Relaxed structures: R-3 ZnGeO3(0001) on R-3m GeSb2Te4(0001)

3 cells of ZnGeO3(0001) on 4 of GeSb2Te4(0001), with [01-10] along [1-210]; the film is strained by −0.9% and −0.9% in the plane and +0.8% along its normal. The learned potential PET-MAD placed the film on the substrate, for up to three pairs of terminations. DFT then relaxed up to 6 Å on each side of the interface, with the rest of the substrate held and the rest of the film rigid, and the same atoms of each slab alone.

The interface (32 Ge, 72 O, 16 Sb, 32 Te and 24 Zn atoms), relaxed in r2SCAN+rVV10:
176
Lattice="8.5197 0 0 -4.2598 7.3783 0 0 0 57.6" pbc="T T F"
Te 0.002 2.46 6.851
Te 4.262 2.46 6.851
Te -2.128 6.149 6.851
Te 2.132 6.149 6.851
Sb 2.136 1.232 8.55
Sb 6.395 1.232 8.55
Sb 0.006 4.921 8.55
Sb 4.265 4.921 8.55
Te 0.001 0.002 10.56
Te 4.261 0.002 10.56
Te -2.129 3.692 10.56
Te 2.131 3.692 10.56
Ge 0 2.459 12.217
Ge 4.26 2.459 12.217
Ge -2.13 6.149 12.217
Ge 2.13 6.149 12.217
Te 2.13 1.23 13.906
Te 6.39 1.23 13.906
Te 0 4.919 13.906
Te 4.26 4.919 13.906
Sb 0 0 15.914
Sb 4.26 0 15.914
Sb -2.13 3.689 15.914
Sb 2.13 3.689 15.914
Te 0 2.459 17.614
Te 4.26 2.459 17.614
Te -2.13 6.149 17.614
Te 2.13 6.149 17.614
Te 2.13 1.23 20.57
Te 6.39 1.23 20.57
Te 0 4.919 20.57
Te 4.26 4.919 20.57
Sb 0 0 22.27
Sb 4.26 0 22.27
Sb -2.13 3.689 22.27
Sb 2.13 3.689 22.27
Te 0 2.459 24.278
Te 4.26 2.459 24.278
Te -2.13 6.149 24.278
Te 2.13 6.149 24.278
Ge 2.13 1.23 25.967
Ge 6.39 1.23 25.967
Ge 0 4.919 25.967
Ge 4.26 4.919 25.967
Te 2.148 3.673 27.63
Te 0.036 7.346 27.646
Te 0.037 0.022 27.653
Te 6.38 3.674 27.653
Sb 0.011 2.369 29.642
Sb 4.329 2.533 29.637
Sb 2.017 6.199 29.61
Sb -2.135 6.139 29.732
Te 2.106 1.203 31.37
Te 6.405 1.207 31.354
Te 4.329 4.87 31.378
Te 0.038 4.966 31.37
Zn 0.782 1.256 33.948
Zn 5.033 3.74 33.943
Zn 0.755 6.178 33.958
O 5.05 1.902 34.381
O -0.82 2.16 34.379
O 2.34 2.216 34.437
O 0.807 4.348 34.436
O 3.424 4.609 34.442
O -1.9 4.663 34.384
O -3.474 6.796 34.384
O -0.839 7.093 34.382
O 2.339 7.113 34.382
Ge 3.611 1.27 35.372
Ge -0.649 3.721 35.373
Ge 3.606 6.184 35.375
Ge 6.45 1.266 35.5
Ge -2.071 6.184 35.509
Ge 2.19 3.724 35.564
O 7.745 0.33 36.5
O 2.36 0.394 36.516
O 4.99 0.61 36.499
O 3.493 2.775 36.549
O 6.613 2.856 36.501
O 0.715 3.069 36.547
O -0.779 5.244 36.516
O 2.359 5.329 36.549
O 4.989 5.537 36.518
Zn 0.771 1.252 37.338
Zn 5.041 3.731 37.337
Zn 0.758 6.19 37.339
Zn 3.609 1.272 38.244
Zn -0.644 3.723 38.245
Zn 3.606 6.18 38.245
O -0.588 1.909 39.037
O 2.006 2.119 39.036
O 5.152 2.228 39.036
O 3.672 4.369 39.037
O -2.253 4.579 39.036
O 0.892 4.688 39.036
O -0.588 6.828 39.037
O 2.006 7.038 39.036
O -3.368 7.147 39.036
Ge 6.45 1.266 39.957
Ge 2.19 3.725 39.957
Ge -2.07 6.184 39.957
Ge 0.77 1.266 40.245
Ge 5.03 3.725 40.245
Ge 0.77 6.184 40.245
O 2.069 0.303 41.165
O 5.214 0.412 41.164
O 7.807 0.622 41.165
O 6.328 2.763 41.165
O 0.954 2.871 41.164
O 3.547 3.081 41.165
O 2.068 5.222 41.165
O 5.214 5.331 41.164
O -0.713 5.541 41.165
Zn 3.61 1.265 41.965
Zn -0.65 3.725 41.965
Zn 3.61 6.184 41.965
Zn 6.45 1.265 42.87
Zn 2.191 3.725 42.87
Zn -2.069 6.184 42.87
O 2.252 1.909 43.669
O 4.846 2.119 43.669
O -0.528 2.228 43.669
O -2.008 4.369 43.669
O 0.587 4.579 43.669
O 3.732 4.688 43.669
O 2.252 6.828 43.669
O -3.673 7.038 43.669
O -0.528 7.147 43.669
Ge 0.77 1.266 44.59
Ge 5.03 3.725 44.59
Ge 0.77 6.184 44.59
Ge 3.61 1.266 44.877
Ge -0.65 3.725 44.877
Ge 3.61 6.184 44.877
O 4.908 0.303 45.797
O 8.054 0.412 45.797
O 2.127 0.622 45.797
O 0.649 2.763 45.797
O 3.794 2.871 45.797
O 6.387 3.081 45.797
O 4.908 5.222 45.797
O -0.466 5.331 45.797
O 2.127 5.541 45.797
Zn 6.45 1.265 46.61
Zn 2.19 3.725 46.61
Zn -2.07 6.184 46.61
Zn 0.771 1.266 47.478
Zn 5.031 3.725 47.478
Zn 0.771 6.184 47.478
O 5.075 1.927 48.321
O -0.809 2.125 48.321
O 2.304 2.205 48.321
O 0.815 4.387 48.321
O 3.451 4.584 48.321
O -1.956 4.664 48.321
O -3.445 6.846 48.321
O -0.809 7.043 48.321
O 2.304 7.124 48.321
Ge 3.61 1.265 49.321
Ge -0.65 3.725 49.321
Ge 3.61 6.184 49.321
Ge 6.449 1.265 49.476
Ge 2.189 3.725 49.476
Ge -2.07 6.184 49.476
O 7.704 0.321 50.446
O 2.38 0.365 50.445
O 5.004 0.65 50.445
O 3.444 2.78 50.446
O 6.64 2.824 50.445
O 0.744 3.11 50.445
O -0.816 5.24 50.446
O 2.38 5.283 50.445
O 5.004 5.569 50.445
Zn 0.769 1.266 50.746
Zn 5.029 3.725 50.746
Zn 0.769 6.184 50.746

The strained slab of R-3 ZnGeO3(0001) alone (24 Ge, 72 O and 24 Zn atoms), relaxed in r2SCAN+rVV10:
120
Lattice="8.5197 0 0 -4.2598 7.3783 0 0 0 30.24" pbc="T T F"
Zn 0.775 1.269 6.792
Zn 5.035 3.728 6.792
Zn 0.774 6.187 6.792
O 5.061 1.882 7.092
O -0.837 2.169 7.091
O 2.36 2.213 7.092
O 0.801 4.343 7.093
O 3.424 4.628 7.091
O -1.901 4.672 7.093
O -3.459 6.802 7.093
O -0.836 7.087 7.091
O 2.359 7.131 7.093
Ge 3.615 1.268 8.061
Ge -0.645 3.727 8.061
Ge 3.615 6.187 8.061
Ge 6.455 1.268 8.217
Ge 2.195 3.727 8.217
Ge -2.065 6.187 8.217
O 7.761 0.33 9.217
O 2.356 0.409 9.217
O 4.99 0.606 9.216
O 3.501 2.789 9.217
O 6.616 2.868 9.217
O 0.73 3.065 9.216
O -0.759 5.249 9.216
O 2.356 5.328 9.217
O 4.99 5.524 9.216
Zn 0.776 1.267 10.06
Zn 5.036 3.726 10.06
Zn 0.776 6.186 10.06
Zn 3.615 1.268 10.927
Zn -0.644 3.727 10.928
Zn 3.615 6.187 10.928
O -0.583 1.912 11.739
O 2.011 2.122 11.739
O 5.157 2.23 11.739
O 3.677 4.371 11.739
O -2.248 4.581 11.739
O 0.897 4.69 11.739
O -0.583 6.83 11.739
O 2.011 7.04 11.739
O -3.363 7.149 11.739
Ge 6.455 1.268 12.66
Ge 2.195 3.727 12.66
Ge -2.065 6.187 12.66
Ge 0.775 1.268 12.947
Ge 5.035 3.727 12.947
Ge 0.775 6.187 12.947
O 2.073 0.305 13.867
O 5.219 0.414 13.867
O 7.812 0.624 13.867
O 6.333 2.765 13.867
O 0.959 2.873 13.867
O 3.552 3.084 13.867
O 2.073 5.224 13.867
O 5.219 5.333 13.867
O -0.708 5.543 13.867
Zn 3.615 1.268 14.668
Zn -0.645 3.727 14.668
Zn 3.615 6.186 14.668
Zn 6.455 1.268 15.572
Zn 2.196 3.727 15.572
Zn -2.064 6.186 15.572
O 2.257 1.912 16.372
O 4.851 2.122 16.371
O -0.523 2.23 16.371
O -2.003 4.371 16.372
O 0.591 4.581 16.371
O 3.737 4.69 16.371
O 2.257 6.83 16.372
O -3.668 7.04 16.371
O -0.523 7.149 16.371
Ge 0.775 1.268 17.292
Ge 5.035 3.727 17.292
Ge 0.775 6.187 17.292
Ge 3.615 1.268 17.579
Ge -0.645 3.727 17.579
Ge 3.615 6.187 17.579
O 4.913 0.305 18.5
O 8.059 0.414 18.499
O 2.132 0.624 18.5
O 0.653 2.765 18.5
O 3.799 2.873 18.499
O 6.392 3.084 18.5
O 4.913 5.224 18.5
O -0.461 5.333 18.499
O 2.132 5.543 18.5
Zn 6.455 1.268 19.312
Zn 2.195 3.727 19.312
Zn -2.065 6.186 19.312
Zn 0.776 1.268 20.18
Zn 5.036 3.727 20.18
Zn 0.776 6.187 20.18
O 5.08 1.929 21.023
O -0.804 2.127 21.024
O 2.309 2.207 21.023
O 0.82 4.389 21.023
O 3.456 4.586 21.024
O -1.951 4.666 21.023
O -3.44 6.848 21.023
O -0.804 7.046 21.024
O 2.309 7.126 21.023
Ge 3.615 1.268 22.023
Ge -0.645 3.727 22.023
Ge 3.615 6.186 22.023
Ge 6.454 1.268 22.178
Ge 2.194 3.727 22.178
Ge -2.066 6.186 22.178
O 7.709 0.323 23.148
O 2.385 0.367 23.147
O 5.009 0.653 23.148
O 3.449 2.783 23.148
O 6.644 2.826 23.147
O 0.749 3.112 23.148
O -0.811 5.242 23.148
O 2.385 5.286 23.147
O 5.009 5.572 23.148
Zn 0.774 1.268 23.448
Zn 5.034 3.727 23.448
Zn 0.774 6.187 23.448
